Relaxed point defects in BeSi3LiAlAs6 (P21)

Each is one defect in a periodic cell, named by the atoms that it adds and removes. Nearby atoms may have rearranged, and its site needn't be the most stable one. Unless it was free, the lattice is the bulk crystal's, which may come from another functional.

One Al vacancy (Al7As48Be8Li8Si24, charge -3), relaxed in r2SCAN:
95
Lattice="-11.0519 0 0.0022 -5.526 10.7958 0.0011 0.0033 0 -16.6544" pbc="T T T"
As -8.377 4.061 -16.623
As -13.715 9.469 -16.646
As -8.186 9.462 -16.64
As -11.033 6.724 -16.51
As -5.515 6.741 -16.536
Si -9.622 0.058 -15.324
Si -6.989 2.626 -15.306
Si -12.425 2.771 -15.324
Be -4.132 5.416 -15.291
Be -12.417 8.097 -15.282
Be -6.88 8.093 -15.263
Si -9.685 10.791 -15.345
Be -9.687 5.36 -15.244
As -2.741 1.325 -14.013
As -5.534 4.106 -14.04
As -8.288 6.718 -14.008
As -13.841 6.765 -14.017
As -11.055 9.433 -14.006
As -5.514 9.457 -14.047
As -8.501 1.541 -13.929
As -10.954 3.977 -13.929
Li -6.988 0.097 -12.659
Si -12.416 5.363 -12.731
Si -6.948 5.354 -12.565
Si -9.694 8.085 -12.631
Si -4.176 8.141 -12.639
Li -1.266 0.066 -12.505
Al -4.123 2.712 -12.537
As -8.264 3.888 -11.347
As -11.067 6.688 -11.311
As -5.52 6.729 -11.307
As -10.908 1.518 -11.15
As -2.635 4.106 -11.173
As -8.339 9.449 -11.213
As -13.899 9.487 -11.19
As -5.562 1.336 -11.074
Li -9.621 5.295 -9.877
Si -9.732 0.063 -9.801
Si -12.381 2.639 -9.797
Si -6.937 2.794 -9.797
Li -4.149 5.412 -9.783
Al -12.453 8.069 -9.807
Al -6.901 8.067 -9.77
Si -9.659 10.788 -9.789
As -8.234 1.311 -8.441
As -2.745 1.311 -8.423
As -10.998 9.468 -8.358
As -11.12 4.064 -8.341
As -5.564 4.069 -8.317
As -8.321 6.679 -8.266
As -5.461 9.479 -8.337
As -13.827 6.711 -8.231
Li -6.895 0.005 -6.896
Li -1.37 0.013 -6.891
Al -9.645 2.667 -6.945
Al -4.131 2.663 -6.909
Si -12.423 5.366 -6.896
Si -6.904 5.373 -6.903
Si -9.678 8.1 -6.949
Si -4.161 8.108 -6.928
As -11.024 6.73 -5.576
As -5.507 6.723 -5.569
As -8.217 4.04 -5.465
As -2.684 4.035 -5.458
As -13.928 9.495 -5.478
As -8.404 9.493 -5.492
As -11.034 1.329 -5.37
As -5.528 1.318 -5.365
Li -9.696 5.362 -4.073
Li -4.174 5.353 -4.079
Al -12.451 8.1 -4.107
Al -6.929 8.105 -4.11
Si -9.654 0.034 -3.998
Si -4.131 0.03 -4.008
Si -12.401 2.693 -4.014
Si -6.892 2.692 -4.015
As -2.746 1.348 -2.614
As -8.278 1.355 -2.596
As -11.069 4.013 -2.615
As -5.55 4.008 -2.624
As -13.815 6.7 -2.645
As -8.293 6.716 -2.638
As -11.054 9.509 -2.617
As -5.53 9.509 -2.612
Be -6.913 0.016 -1.319
Be -1.392 0.027 -1.319
Be -9.708 2.701 -1.312
Be -4.176 2.698 -1.343
Si -12.426 5.376 -1.264
Si -6.906 5.372 -1.272
Si -15.153 8.093 -1.271
Si -9.645 8.089 -1.261
As -11.082 1.346 -0.093
As -5.533 1.348 -0.103
As -2.884 4.064 0.001

One Al vacancy (Al7As48Be8Li8Si24, charge -2, atomic moments summing to 0.5 μB), relaxed in r2SCAN:
95
Lattice="-11.0519 0 0.0022 -5.526 10.7958 0.0011 0.0033 0 -16.6544" pbc="T T T"
As -8.382 4.087 -16.648
As -13.709 9.487 -16.623
As -8.194 9.466 -16.641
As -11.037 6.739 -16.516
As -5.512 6.751 -16.529
Si -12.446 2.746 -15.359
Si -9.675 0.065 -15.334
Si -6.969 2.69 -15.332
Be -9.67 5.387 -15.271
Be -4.12 5.422 -15.296
Be -12.412 8.098 -15.272
Be -6.888 8.099 -15.269
Si -9.688 10.794 -15.342
As -2.732 1.315 -14.009
As -10.94 3.965 -14.014
As -5.515 4.123 -14.038
As -13.806 6.734 -14.015
As -8.294 6.734 -14.017
As -11.064 9.442 -14.006
As -5.5 9.427 -14.035
As -8.477 1.553 -13.925
Si -12.375 5.332 -12.697
Li -6.985 0.082 -12.607
Si -6.947 5.368 -12.578
Si -9.7 8.09 -12.625
Si -4.152 8.112 -12.625
Li -1.262 0.046 -12.497
Al -4.115 2.709 -12.534
As -8.266 3.858 -11.395
As -11.042 6.677 -11.294
As -5.525 6.723 -11.296
As -2.614 4.084 -11.169
As -13.898 9.47 -11.175
As -8.348 9.454 -11.21
As -5.559 1.344 -11.073
As -10.91 1.504 -11.146
Li -9.604 5.266 -9.868
Si -9.729 0.058 -9.79
Si -12.378 2.619 -9.775
Si -6.944 2.786 -9.789
Li -4.137 5.404 -9.789
Al -12.449 8.051 -9.79
Al -6.905 8.074 -9.762
Si -9.665 10.787 -9.779
As -8.233 1.305 -8.432
As -2.753 1.304 -8.41
As -11.004 9.464 -8.356
As -11.122 4.057 -8.337
As -5.574 4.079 -8.329
As -8.321 6.678 -8.264
As -5.461 9.48 -8.331
As -13.833 6.703 -8.225
Li -6.892 0.003 -6.889
Li -1.37 0.01 -6.882
Al -9.649 2.663 -6.937
Al -4.145 2.668 -6.911
Si -12.425 5.366 -6.891
Si -6.907 5.375 -6.901
Si -9.685 8.096 -6.947
Si -4.163 8.107 -6.923
As -11.027 6.728 -5.571
As -5.507 6.72 -5.569
As -8.222 4.041 -5.466
As -2.695 4.04 -5.46
As -13.929 9.497 -5.479
As -8.407 9.488 -5.493
As -11.039 1.329 -5.362
As -5.531 1.319 -5.362
Li -9.695 5.363 -4.074
Li -4.168 5.37 -4.07
Al -12.453 8.106 -4.108
Al -6.93 8.102 -4.116
Si -9.658 0.031 -3.998
Si -4.135 0.025 -4.012
Si -12.411 2.699 -4.018
Si -6.891 2.699 -4.02
As -2.755 1.349 -2.619
As -8.282 1.362 -2.605
As -11.076 4.019 -2.619
As -5.543 4.01 -2.629
As -13.816 6.722 -2.627
As -8.292 6.717 -2.639
As -11.061 9.515 -2.612
As -5.537 9.509 -2.614
Be -6.926 0.026 -1.322
Be -1.407 0.021 -1.335
Be -9.707 2.709 -1.331
Be -4.183 2.699 -1.347
Si -12.427 5.382 -1.267
Si -6.888 5.385 -1.284
Si -15.161 8.114 -1.258
Si -9.643 8.095 -1.271
As -5.547 1.348 -0.098
As -11.094 1.351 -0.122
As -2.891 4.071 -0.007

One Si vacancy (Al8As48Be8Li8Si23, charge -4), relaxed in r2SCAN:
95
Lattice="-11.0519 0 0.0022 -5.526 10.7958 0.0011 0.0033 0 -16.6544" pbc="T T T"
As -8.381 4.076 -16.64
As -13.709 9.462 -16.649
As -11.038 6.743 -16.539
As -5.508 6.748 -16.542
Si -1.416 2.704 -15.358
Si -9.668 0.002 -15.348
Si -4.16 0.001 -15.345
Si -6.932 2.701 -15.334
Be -9.656 5.428 -15.291
Be -4.131 5.409 -15.292
Be -12.403 8.096 -15.275
Be -6.878 8.13 -15.308
As -8.293 6.793 -14.087
As -8.289 1.32 -13.972
As -2.771 1.338 -13.993
As -11.045 4.096 -14.02
As -5.51 4.111 -14.026
As -13.829 6.754 -14.02
As -11.049 9.428 -14.01
As -5.495 9.418 -14.027
Si -7.039 5.362 -12.66
Si -12.445 5.419 -12.62
Si -9.675 8.092 -12.629
Si -4.176 8.09 -12.587
Li -6.893 10.753 -12.561
Li -6.775 0.064 -12.459
Al -4.214 2.616 -12.44
Al -9.58 2.798 -12.44
As -5.541 6.63 -11.342
As -11.045 6.72 -11.266
As -7.95 3.938 -11.153
As -2.68 4.106 -11.172
As -8.314 9.363 -11.173
As -13.924 9.491 -11.173
As -11.078 1.331 -11.089
As -5.617 1.499 -10.879
Si -4.143 0.056 -9.899
Li -9.56 5.283 -9.878
Al -6.918 7.931 -9.756
Al -12.444 8.123 -9.753
Si -9.671 0.048 -9.651
Si -12.422 2.711 -9.738
Li -4.268 5.293 -9.669
As -8.215 1.467 -8.613
As -2.73 1.302 -8.428
As -5.526 9.407 -8.363
As -10.961 9.536 -8.366
As -5.784 3.907 -8.346
As -11.076 4.069 -8.328
As -13.85 6.713 -8.254
As -8.294 6.615 -8.179
Li -6.98 0.126 -6.995
Al -9.566 2.573 -6.99
Al -4.187 2.769 -7.004
Si -9.673 8.109 -6.984
Li -1.353 0.01 -6.896
Si -6.788 5.302 -6.869
Si -12.435 5.371 -6.923
Si -4.176 8.113 -6.929
As -11.026 6.737 -5.604
As -2.677 4.026 -5.478
As -5.503 6.77 -5.521
As -13.911 9.523 -5.51
As -8.421 9.51 -5.495
As -11.032 1.342 -5.368
As -5.508 1.337 -5.396
As -8.231 4.042 -5.447
Al -12.455 8.109 -4.152
Si -6.89 2.693 -4.052
Li -4.165 5.347 -4.095
Li -9.707 5.373 -4.089
Al -6.928 8.146 -4.119
Si -9.649 0.042 -4.02
Si -4.144 0.052 -4.023
Si -12.4 2.702 -4.03
As -13.814 6.712 -2.662
As -8.287 6.723 -2.654
As -8.264 1.352 -2.612
As -2.753 1.369 -2.617
As -11.057 4.011 -2.617
As -5.549 4 -2.629
As -11.057 9.509 -2.63
As -5.522 9.535 -2.609
Be -6.921 0.014 -1.339
Be -1.395 0.048 -1.34
Be -9.679 2.705 -1.342
Be -4.177 2.705 -1.345
Si -12.417 5.386 -1.294
Si -6.889 5.382 -1.292
Si -15.158 8.098 -1.29
Si -9.636 8.102 -1.287
As -5.547 1.344 -0.112
As -11.057 1.357 -0.109
As -2.866 4.081 0.001
As -8.194 9.491 -0.011

One Si vacancy (Al8As48Be8Li8Si23, charge -3, atomic moments summing to 0.5 μB), relaxed in r2SCAN:
95
Lattice="-11.0519 0 0.0022 -5.526 10.7958 0.0011 0.0033 0 -16.6544" pbc="T T T"
As -8.379 4.078 -16.644
As -5.505 6.749 -16.542
As -11.04 6.75 -16.538
Si -9.672 -0.001 -15.354
Si -1.414 2.71 -15.365
Si -4.16 0.002 -15.348
Si -6.933 2.704 -15.341
Be -9.657 5.431 -15.299
Be -4.126 5.418 -15.297
Be -12.406 8.108 -15.274
Be -6.877 8.124 -15.307
As -8.3 6.793 -14.081
As -8.296 1.327 -13.983
As -2.758 1.332 -14
As -11.041 4.102 -14.028
As -5.508 4.118 -14.036
As -13.828 6.764 -14.019
As -11.046 9.438 -14.001
As -5.5 9.42 -14.03
Si -7.03 5.365 -12.665
Si -12.442 5.425 -12.633
Si -9.677 8.099 -12.624
Si -4.176 8.102 -12.594
Li -6.883 10.759 -12.562
Li -6.832 0.047 -12.475
Al -4.177 2.652 -12.476
Al -9.585 2.801 -12.453
As -5.562 6.663 -11.35
As -11.038 6.711 -11.269
As -7.932 3.923 -11.151
As -2.667 4.114 -11.173
As -8.334 9.405 -11.175
As -13.925 9.482 -11.16
As -11.076 1.34 -11.09
As -5.616 1.496 -10.934
Si -4.149 0.068 -9.852
Li -9.56 5.269 -9.874
Al -6.928 7.97 -9.759
Al -12.442 8.107 -9.754
Si -9.67 0.058 -9.656
Si -12.415 2.718 -9.736
Li -4.235 5.353 -9.729
As -8.219 1.451 -8.57
As -2.724 1.314 -8.418
As -5.672 3.937 -8.364
As -5.52 9.423 -8.359
As -10.977 9.531 -8.354
As -11.073 4.064 -8.319
As -8.309 6.625 -8.209
As -13.846 6.705 -8.243
Li -6.982 0.101 -6.965
Al -9.598 2.554 -6.965
Si -9.676 8.108 -6.974
Li -1.357 0.007 -6.889
Al -4.158 2.739 -6.949
Si -6.834 5.282 -6.902
Si -12.429 5.366 -6.911
Si -4.183 8.106 -6.932
As -11.024 6.735 -5.598
As -5.513 6.728 -5.559
As -8.238 4.021 -5.459
As -2.672 4.038 -5.455
As -13.923 9.505 -5.502
As -8.412 9.498 -5.496
As -11.049 1.327 -5.35
As -5.515 1.322 -5.383
Li -9.701 5.366 -4.093
Li -4.174 5.355 -4.085
Al -12.456 8.104 -4.142
Al -6.926 8.116 -4.129
Si -9.654 0.031 -4.013
Si -4.138 0.037 -4.019
Si -12.401 2.701 -4.014
Si -6.89 2.69 -4.044
As -13.815 6.711 -2.653
As -8.291 6.718 -2.653
As -8.269 1.351 -2.612
As -2.756 1.363 -2.616
As -11.053 4.014 -2.614
As -5.551 4 -2.625
As -11.06 9.506 -2.627
As -5.531 9.519 -2.617
Be -6.921 0.017 -1.34
Be -1.399 0.039 -1.341
Be -9.681 2.704 -1.34
Be -4.176 2.703 -1.346
Si -12.415 5.385 -1.291
Si -6.889 5.386 -1.292
Si -15.16 8.1 -1.291
Si -9.635 8.102 -1.287
As -5.547 1.347 -0.111
As -11.059 1.353 -0.111
As -2.868 4.083 -0.001
As -13.712 9.465 0.003
As -8.195 9.487 -0.006

One interstitial As atom (Al8As49Be8Li8Si24, charge +1), loosely relaxed in r2SCAN:
97
Lattice="-11.0519 0 0.0022 -5.526 10.7958 0.0011 0.0033 0 -16.6544" pbc="T T T"
As -2.862 4.077 -16.647
As -5.517 6.76 -16.559
As -11.039 6.763 -16.534
Si -12.404 2.714 -15.443
Si -6.935 2.716 -15.393
Si -15.206 10.779 -15.384
Si -9.671 10.793 -15.381
Be -9.643 5.438 -15.331
Be -4.12 5.455 -15.337
Be -12.401 8.121 -15.301
Be -6.871 8.124 -15.319
As -2.628 1.291 -14.117
As -11.025 4.124 -14.068
As -5.5 4.131 -14.093
As -8.299 6.791 -14.092
As -8.276 1.316 -14.043
As -13.82 6.781 -14.044
As -11.027 9.442 -14.022
As -5.508 9.426 -14.03
Al -3.916 2.771 -12.755
Si -12.417 5.457 -12.685
Si -6.904 5.475 -12.741
Si -9.677 8.109 -12.658
Al -9.647 2.697 -12.598
Si -4.163 8.113 -12.632
Li -12.488 10.735 -12.583
Li -6.853 10.774 -12.565
As -5.297 1.297 -11.47
As -8.175 4.164 -11.27
As -11.035 6.725 -11.308
As -5.525 6.696 -11.313
As -2.624 4.141 -11.214
As -8.312 9.402 -11.225
As -11.064 1.369 -11.091
As -13.915 9.448 -11.141
Si -6.528 2.857 -10.308
Si -9.644 10.774 -9.868
Si -12.427 2.737 -9.761
Li -4.243 5.27 -9.796
Li -9.695 5.362 -9.783
Al -12.491 8.007 -9.758
Al -6.968 7.981 -9.768
Si -15.33 10.714 -9.747
As -2.774 1.336 -8.486
As -6.637 1.698 -8.369
As -11.025 9.482 -8.423
As -11.143 4.101 -8.318
As -5.61 9.4 -8.32
As -5.717 4.02 -8.185
As -13.935 6.655 -8.233
As -8.405 6.696 -8.23
As -8.807 0.881 -7.878
Li -1.417 0.063 -6.894
Si -12.482 5.391 -6.875
Si -4.23 8.083 -6.903
Si -9.726 8.158 -6.933
Al -4.079 2.66 -6.848
Si -7.053 5.436 -6.815
Al -9.87 2.731 -6.737
Li -12.391 10.535 -6.659
As -11.072 6.769 -5.6
As -5.565 6.711 -5.545
As -8.428 9.53 -5.491
As -8.282 4.032 -5.403
As -2.687 4.047 -5.414
As -14.022 9.371 -5.365
As -5.516 1.318 -5.326
As -11.169 1.316 -5.25
Li -9.763 5.413 -4.071
Li -4.2 5.366 -4.078
Al -6.97 8.125 -4.099
Si -9.702 0.016 -3.966
Si -4.141 0.025 -3.957
Si -6.895 2.697 -3.995
Al -12.482 8.05 -4.046
Si -1.409 2.708 -3.911
As -8.279 1.342 -2.619
As -11.072 4.03 -2.59
As -5.546 4.014 -2.62
As -13.84 6.669 -2.611
As -8.316 6.714 -2.641
As -11.078 9.492 -2.602
As -5.567 9.501 -2.588
As -2.795 1.358 -2.547
Be -9.668 2.708 -1.367
Be -6.924 0.023 -1.34
Be -1.402 0.032 -1.324
Be -4.195 2.71 -1.325
Si -12.423 5.388 -1.252
Si -6.899 5.392 -1.296
Si -15.163 8.102 -1.279
Si -9.636 8.107 -1.275
As -11.021 1.351 -0.158
As -5.546 1.35 -0.11
As -8.396 4.082 -0.01
As -13.706 9.47 -0.007
As -8.187 9.475 -0.006

One interstitial As atom (Al8As49Be8Li8Si24, charge +3), relaxed in r2SCAN:
97
Lattice="-11.0519 0 0.0022 -5.526 10.7958 0.0011 0.0033 0 -16.6544" pbc="T T T"
As -11.062 6.727 -16.581
As -5.53 6.726 -16.566
Si -6.977 2.657 -15.408
Si -1.44 2.672 -15.41
Be -4.161 5.389 -15.362
Si -9.698 10.73 -15.41
Si -15.219 10.758 -15.383
Be -9.715 5.397 -15.345
Be -12.405 8.09 -15.343
Be -6.89 8.069 -15.335
As -2.75 1.243 -14.064
As -5.538 4.062 -14.089
As -13.85 6.722 -14.101
As -8.365 6.75 -14.109
As -11.064 9.4 -14.052
As -8.306 1.28 -14.011
As -11.095 4.074 -14.039
As -5.548 9.404 -14.039
Si -7.055 5.325 -12.781
Si -12.445 5.483 -12.699
Si -15.172 8.114 -12.725
Si -9.727 8.081 -12.669
Al -4.17 2.588 -12.642
Al -9.693 2.672 -12.572
Li -12.411 10.738 -12.586
Li -6.899 10.743 -12.573
As -5.737 6.799 -11.438
As -2.571 3.967 -11.268
As -11.056 6.703 -11.299
As -8.239 4.08 -11.178
As -13.867 9.39 -11.173
As -8.396 9.429 -11.223
As -11.125 1.321 -11.089
As -5.541 1.281 -11.07
As -4.87 4.589 -10.621
Si -6.969 2.637 -9.776
Li -9.71 5.391 -9.776
Li -4.15 7.771 -9.769
Si -15.222 10.776 -9.784
Al -12.385 7.995 -9.683
Al -7.067 8.112 -9.66
Si -9.691 10.727 -9.748
Si -12.393 2.655 -9.613
As -8.286 1.247 -8.418
As -2.741 1.237 -8.397
As -5.608 4.017 -8.304
As -11.072 4.058 -8.289
As -11.01 9.448 -8.283
As -5.453 9.427 -8.318
As -13.84 6.579 -8.175
As -8.383 6.681 -8.207
Li -6.885 0.019 -6.864
Al -9.651 2.621 -6.879
Si -6.894 5.475 -6.878
Si -15.145 8.082 -6.851
Si -9.694 8.107 -6.85
Al -4.037 2.619 -6.833
Si -12.387 5.327 -6.818
Li -6.868 10.767 -6.85
As -8.107 3.978 -5.551
As -11.014 6.701 -5.522
As -5.481 6.735 -5.54
As -13.879 9.5 -5.469
As -8.384 9.487 -5.468
As -5.511 1.307 -5.358
As -2.662 4.018 -5.412
As -11.036 1.294 -5.35
Li -9.64 5.259 -4.13
Li -4.185 5.322 -4.068
Al -12.455 8.076 -4.078
Al -6.938 8.092 -4.075
Si -4.124 0.004 -3.993
Si -12.388 2.656 -3.982
Si -6.849 2.68 -3.997
Si -15.176 10.794 -3.992
As -8.307 6.659 -2.666
As -8.272 1.34 -2.626
As -2.752 1.329 -2.606
As -11.05 3.99 -2.624
As -5.541 3.997 -2.602
As -13.838 6.68 -2.65
As -11.059 9.486 -2.616
As -5.528 9.486 -2.61
Be -6.925 0.004 -1.356
Be -9.697 2.671 -1.357
Be -4.177 2.67 -1.355
Si -12.43 5.352 -1.308
Si -6.916 5.354 -1.286
Si -15.162 8.076 -1.286
Si -9.633 8.062 -1.309
Be -6.925 10.793 -1.348
As -11.072 1.321 -0.122
As -5.55 1.317 -0.127
As -8.429 4.047 -0.002
As -2.885 4.047 -0.022
As -8.187 9.429 -0.029
As -13.717 9.452 -0.014

One interstitial As atom (Al8As49Be8Li8Si24, charge -1), loosely relaxed in r2SCAN:
97
Lattice="-11.0519 0 0.0022 -5.526 10.7958 0.0011 0.0033 0 -16.6544" pbc="T T T"
As -11.107 6.822 -16.586
As -5.581 6.839 -16.605
Si -7.007 2.779 -15.453
Si -9.765 0.052 -15.435
Si -4.234 0.086 -15.363
Si -1.577 2.756 -15.38
Be -9.749 5.5 -15.366
Be -4.204 5.515 -15.396
Be -6.932 8.276 -15.421
Be -12.451 8.174 -15.306
As -8.395 6.992 -14.275
As -5.597 4.213 -14.166
As -8.358 1.379 -14.105
As -11.167 4.14 -14.116
As -13.888 6.811 -14.102
As -5.578 9.514 -14.06
As -11.149 9.557 -14.008
As -2.966 1.461 -13.944
Si -7.043 5.672 -12.933
Si -12.561 5.435 -12.695
Si -9.748 8.184 -12.702
Si -4.2 8.167 -12.693
Li -1.42 0.112 -12.592
Al -9.658 2.857 -12.624
Li -6.908 0.261 -12.49
Al -4.522 2.794 -12.354
As -7.059 2.931 -11.466
As -8.588 4.746 -11.499
As -5.488 6.639 -11.448
As -11.145 6.777 -11.386
As -13.877 9.505 -11.251
As -2.731 4.088 -11.167
As -8.204 9.288 -11.226
As -11.004 1.419 -11.113
As -5.253 0.924 -10.805
Si -12.422 2.713 -9.767
Li -4.213 5.401 -9.767
Al -6.831 7.877 -9.808
Al -12.446 8.122 -9.796
Si -15.194 10.784 -9.791
Li -9.833 5.645 -9.661
Si -9.322 10.515 -9.59
Si -6.616 2.263 -9.375
As -11.089 4.07 -8.351
As -5.471 9.394 -8.414
As -2.538 1.257 -8.313
As -13.823 6.724 -8.255
As -10.86 9.332 -8.299
As -8.296 1.096 -8.236
As -5.471 3.978 -8.232
As -8.221 6.62 -8.168
Al -9.662 2.652 -6.911
Si -12.419 5.373 -6.912
Si -4.149 8.105 -6.934
Al -4.033 2.602 -6.843
Si -6.84 5.287 -6.835
Si -9.622 8.001 -6.846
Li -12.317 10.621 -6.827
Li -6.749 10.685 -6.818
As -5.483 6.732 -5.56
As -8.234 4.018 -5.454
As -2.666 4.06 -5.459
As -11.03 6.667 -5.53
As -13.95 9.479 -5.458
As -8.406 9.503 -5.484
As -5.538 1.312 -5.368
As -11.046 1.346 -5.343
Li -4.173 5.349 -4.089
Al -12.476 8.084 -4.119
Al -6.924 8.129 -4.121
Si -9.665 0.046 -3.998
Si -4.155 0.029 -4.01
Si -12.413 2.731 -4.02
Si -6.912 2.691 -4.017
Li -9.687 5.336 -4.047
As -2.802 1.416 -2.658
As -5.604 4.06 -2.654
As -13.87 6.734 -2.663
As -8.338 6.78 -2.668
As -8.318 1.385 -2.604
As -11.107 4.051 -2.613
As -11.112 9.532 -2.642
As -5.574 9.563 -2.631
Be -6.961 0.058 -1.359
Be -1.463 0.111 -1.396
Be -4.239 2.753 -1.395
Be -9.772 2.744 -1.344
Si -12.482 5.421 -1.298
Si -6.96 5.438 -1.319
Si -15.197 8.157 -1.319
Si -9.676 8.173 -1.301
As -5.599 1.402 -0.158
As -11.185 1.411 -0.128
As -2.974 4.131 -0.055
As -8.259 9.611 -0.058
As -8.48 4.143 -0.043
As -13.764 9.518 -0.025

One interstitial As atom (Al8As49Be8Li8Si24, charge -3), loosely relaxed in r2SCAN:
97
Lattice="-11.0519 0 0.0022 -5.526 10.7958 0.0011 0.0033 0 -16.6544" pbc="T T T"
As -11.069 6.819 -16.588
As -5.561 6.855 -16.57
As -13.755 9.553 -16.647
Si -9.753 0.09 -15.379
Si -4.195 0.098 -15.358
Si -6.977 2.795 -15.412
Si -1.47 2.789 -15.432
Be -4.182 5.524 -15.358
Be -12.43 8.151 -15.356
Be -9.699 5.508 -15.34
Be -6.92 8.244 -15.334
As -8.35 6.907 -14.154
As -8.344 1.426 -14.051
As -11.112 4.188 -14.083
As -5.558 4.2 -14.123
As -13.859 6.841 -14.091
As -11.109 9.492 -14.08
As -2.816 1.483 -14.027
As -5.58 9.547 -14
Si -7.02 5.558 -12.791
Si -12.53 5.479 -12.672
Si -15.234 8.179 -12.657
Si -9.703 8.186 -12.642
Li -1.555 0.039 -12.5
Li -6.953 0.179 -12.517
Al -9.655 2.894 -12.543
Al -4.336 2.783 -12.429
As -4.746 0.52 -11.61
As -5.416 6.604 -11.422
As -6.587 2.504 -11.279
As -8.293 4.432 -11.252
As -11.131 6.799 -11.347
As -2.692 4.132 -11.155
As -13.901 9.525 -11.197
As -11.069 1.398 -11.132
As -8.202 9.167 -11.081
Si -9.734 0.008 -9.76
Si -12.395 2.758 -9.754
Al -12.45 8.153 -9.77
Li -4.209 5.35 -9.7
Li -9.731 5.63 -9.741
Al -6.815 7.742 -9.75
Si -9.434 10.662 -9.654
Si -6.292 1.914 -9.034
As -5.547 9.398 -8.4
As -8.458 1.22 -8.261
As -2.626 1.377 -8.35
As -11.092 4.165 -8.338
As -10.954 9.487 -8.301
As -5.695 4.119 -8.229
As -13.858 6.767 -8.236
As -8.289 6.659 -8.083
Al -4.162 2.734 -6.963
Li -6.893 0.008 -6.877
Al -9.707 2.733 -6.89
Si -12.458 5.426 -6.895
Si -9.699 8.11 -6.885
Si -4.184 8.162 -6.917
Li -6.84 10.772 -6.869
Si -6.9 5.382 -6.727
As -2.714 4.088 -5.475
As -11.065 6.751 -5.538
As -5.496 6.81 -5.488
As -13.95 9.545 -5.467
As -8.444 9.559 -5.481
As -11.083 1.375 -5.352
As -5.547 1.389 -5.376
As -8.282 4.065 -5.373
Li -4.165 5.4 -4.065
Al -12.498 8.144 -4.115
Al -6.95 8.203 -4.107
Si -9.674 0.097 -4.007
Si -4.172 0.098 -4.014
Si -6.912 2.733 -4.003
Si -12.448 2.759 -4.033
Li -9.739 5.426 -4.032
As -8.33 6.813 -2.656
As -8.3 1.408 -2.603
As -2.804 1.444 -2.633
As -11.115 4.063 -2.628
As -5.589 4.091 -2.631
As -13.863 6.789 -2.642
As -11.107 9.571 -2.633
As -5.566 9.605 -2.619
Be -1.44 0.132 -1.371
Be -9.728 2.772 -1.37
Be -4.224 2.784 -1.364
Be -6.954 0.083 -1.339
Si -12.461 5.452 -1.309
Si -6.944 5.472 -1.3
Si -15.198 8.198 -1.287
Si -9.658 8.208 -1.286
As -11.11 1.437 -0.159
As -5.584 1.42 -0.135
As -8.452 4.154 -0.032
As -2.925 4.171 -0.04
As -8.218 9.604 -0.019

One interstitial As atom (Al8As49Be8Li8Si24, charge +2, atomic moments summing to 0.5 μB), loosely relaxed in r2SCAN:
97
Lattice="-11.0519 0 0.0022 -5.526 10.7958 0.0011 0.0033 0 -16.6544" pbc="T T T"
As -11.068 6.723 -16.585
As -5.526 6.726 -16.56
Si -6.967 2.666 -15.403
Si -1.447 2.671 -15.393
Be -9.707 5.394 -15.366
Si -9.702 10.744 -15.392
Si -15.217 10.771 -15.408
Be -4.156 5.389 -15.35
Be -12.412 8.077 -15.332
Be -6.895 8.07 -15.33
As -11.062 4.071 -14.065
As -5.537 4.07 -14.076
As -13.845 6.707 -14.072
As -8.372 6.738 -14.116
As -11.069 9.396 -14.052
As -5.536 9.427 -14.069
As -8.302 1.278 -14.025
As -2.792 1.282 -14.033
Si -7.046 5.333 -12.77
Si -12.416 5.439 -12.693
Si -15.2 8.123 -12.736
Si -9.723 8.081 -12.67
Al -9.684 2.663 -12.566
Al -4.194 2.657 -12.562
Li -12.436 10.713 -12.586
Li -6.906 10.749 -12.595
As -5.863 6.946 -11.532
As -2.492 3.921 -11.273
As -11.038 6.686 -11.303
As -8.235 4.081 -11.182
As -13.868 9.344 -11.168
As -8.415 9.457 -11.221
As -11.093 1.276 -11.081
As -5.586 1.283 -11.089
As -4.711 4.849 -10.498
Si -6.95 2.663 -9.781
Li -9.699 5.381 -9.769
Li -4.198 7.638 -9.805
Si -15.186 10.746 -9.776
Si -9.72 10.753 -9.764
Al -12.379 7.97 -9.693
Al -7.082 8.138 -9.671
Si -12.362 2.634 -9.637
As -2.749 1.243 -8.414
As -8.267 1.258 -8.424
As -11.058 4.035 -8.284
As -5.62 4.002 -8.293
As -11.013 9.441 -8.295
As -5.428 9.402 -8.323
As -13.811 6.578 -8.155
As -8.364 6.677 -8.205
Li -6.888 0.005 -6.869
Al -9.636 2.609 -6.872
Al -4.059 2.624 -6.855
Si -6.898 5.431 -6.868
Si -9.692 8.098 -6.865
Li -6.869 10.755 -6.879
Si -12.374 5.305 -6.812
Si -15.141 8.062 -6.844
As -8.156 3.997 -5.503
As -11.008 6.699 -5.523
As -5.491 6.72 -5.535
As -13.889 9.495 -5.464
As -8.388 9.486 -5.478
As -11.042 1.279 -5.356
As -5.513 1.304 -5.362
As -2.664 4.001 -5.418
Li -9.658 5.291 -4.092
Li -4.181 5.312 -4.075
Al -12.455 8.073 -4.083
Al -6.941 8.091 -4.082
Si -4.127 0.001 -3.998
Si -12.392 2.647 -3.988
Si -6.861 2.677 -4.006
Si -15.181 10.793 -3.988
As -13.845 6.679 -2.658
As -8.301 6.671 -2.651
As -8.276 1.339 -2.622
As -2.756 1.326 -2.609
As -11.062 3.991 -2.629
As -5.539 3.988 -2.612
As -11.059 9.484 -2.619
As -5.534 9.484 -2.61
Be -6.926 0 -1.357
Be -9.705 2.679 -1.361
Be -4.18 2.669 -1.352
Si -12.44 5.352 -1.311
Si -6.904 5.351 -1.289
Si -15.164 8.074 -1.287
Si -9.635 8.072 -1.298
Be -6.929 10.793 -1.346
As -11.083 1.332 -0.128
As -5.553 1.315 -0.127
As -8.42 4.047 -0.013
As -2.887 4.047 -0.018
As -13.713 9.447 -0.018
As -8.191 9.441 -0.016
